Relaxed structures: Ima2 Sr2In2O5(100) on F-43m AlAs(110)

2 cells of Sr2In2O5(100) on 3 of AlAs(110), with [001] along [001]; the film is strained by −0.8% and −2.6% in the plane and +1.8% along its normal. The learned potential PET-MAD placed the film on the substrate, for up to three pairs of terminations. DFT then relaxed up to 6 Å on each side of the interface, with the rest of the substrate held and the rest of the film rigid, and the same atoms of each slab alone.

The strained slab of Ima2 Sr2In2O5(100) alone (24 In, 60 O and 24 Sr atoms), relaxed in r2SCAN+rVV10:
108
Lattice="0 5.6672 0 -12.0219 0 0 0 0 38.4" pbc="T T F"
O -3.673 2.93 6.86
O -12 4.213 7.233
In -1.767 3.453 7.349
In -4.632 4.51 7.641
O -5.676 0.463 7.789
Sr -10.589 2.885 8.755
O -2.915 4.942 8.772
O -1.242 2.177 8.907
O -9.601 5.018 8.983
Sr -3.816 1.708 9.095
Sr -0.499 5.57 9.199
Sr -7.273 5.354 9.382
O -5.343 3.637 9.97
O -11.222 1.202 10.85
O -5.333 0.817 10.926
O -11.535 3.97 10.884
In -3.794 4.96 10.99
In -0.933 2.402 11.096
In -9.835 5.288 11.057
O -8.266 1.071 11.232
In -6.738 2.45 11.165
O -2.357 0.815 11.26
O -8.113 3.96 11.434
O -2.447 3.636 11.703
Sr -9.991 2.489 12.677
Sr -3.909 2.137 12.825
Sr -0.707 5.249 12.787
Sr -6.71 5.375 12.887
O -6.386 2.189 13.285
O -0.375 2.189 13.285
O -10.295 5.013 13.287
O -4.284 5.013 13.287
O -9.165 1.87 15.096
O -3.154 1.87 15.096
In -7.194 2.606 15.096
In -1.183 2.606 15.096
O -7.518 4.698 15.096
O -1.507 4.698 15.096
In -9.488 5.446 15.096
In -3.478 5.446 15.096
O -6.383 2.184 16.905
O -0.372 2.184 16.905
O -10.296 5.011 16.904
O -4.286 5.011 16.904
Sr -9.981 2.445 17.401
Sr -3.97 2.445 17.401
Sr -6.699 5.262 17.398
Sr -0.688 5.262 17.398
O -8.359 0.981 18.865
O -2.348 0.981 18.865
O -8.301 3.819 18.868
O -2.29 3.819 18.868
In -6.831 2.377 19.131
In -0.82 2.377 19.131
In -9.836 5.212 19.13
In -3.825 5.212 19.13
O -11.31 0.983 19.396
O -5.299 0.983 19.396
O -11.36 3.81 19.396
O -5.349 3.81 19.396
Sr -9.703 2.427 20.865
Sr -3.692 2.427 20.865
Sr -6.973 5.273 20.863
Sr -0.962 5.273 20.863
O -7.29 2.18 21.358
O -1.279 2.18 21.358
O -9.391 5.023 21.356
O -3.38 5.023 21.356
O -10.523 1.864 23.167
O -4.512 1.864 23.167
In -6.483 2.612 23.167
In -0.472 2.612 23.167
O -6.16 4.704 23.167
O -0.149 4.704 23.167
In -10.2 5.44 23.167
In -4.189 5.44 23.167
O -7.291 2.177 24.975
O -1.28 2.177 24.975
O -9.388 5.017 24.976
O -3.377 5.017 24.976
Sr -9.704 2.428 25.468
Sr -3.693 2.428 25.468
Sr -6.975 5.278 25.472
Sr -0.964 5.278 25.472
O -11.37 3.825 26.83
O -5.359 3.825 26.83
O -11.315 0.967 26.925
O -5.304 0.967 26.925
In -6.796 2.38 27.122
In -0.785 2.38 27.122
In -9.807 5.207 27.28
In -3.796 5.207 27.28
O -8.248 3.804 27.442
O -2.237 3.804 27.442
O -8.285 0.977 27.473
O -2.274 0.977 27.473
Sr -6.582 5.224 28.835
Sr -0.571 5.224 28.835
Sr -9.882 2.482 29.149
Sr -3.871 2.482 29.149
O -10.276 4.992 29.313
O -4.265 4.992 29.313
O -6.314 2.288 29.488
O -0.303 2.288 29.488
In -7.218 2.371 31.246
In -1.207 2.371 31.246
O -9.101 2.33 31.541
O -3.09 2.33 31.541
